Relaxed crystal structures

CuNb2CS2 (P3m1), relaxed in r2SCAN:
{"group": "P3m1", "cell": {"a": 3.361, "c": 9.008}, "sites": [["Cu", "1a", 0, 0, 0], ["Nb", "1a", 0, 0, 0.3307], ["Nb", "1b", "1/3", "2/3", 0.5783], ["C", "1c", "2/3", "1/3", 0.4522], ["S", "1a", 0, 0, 0.7577], ["S", "1b", "1/3", "2/3", 0.1383]]}
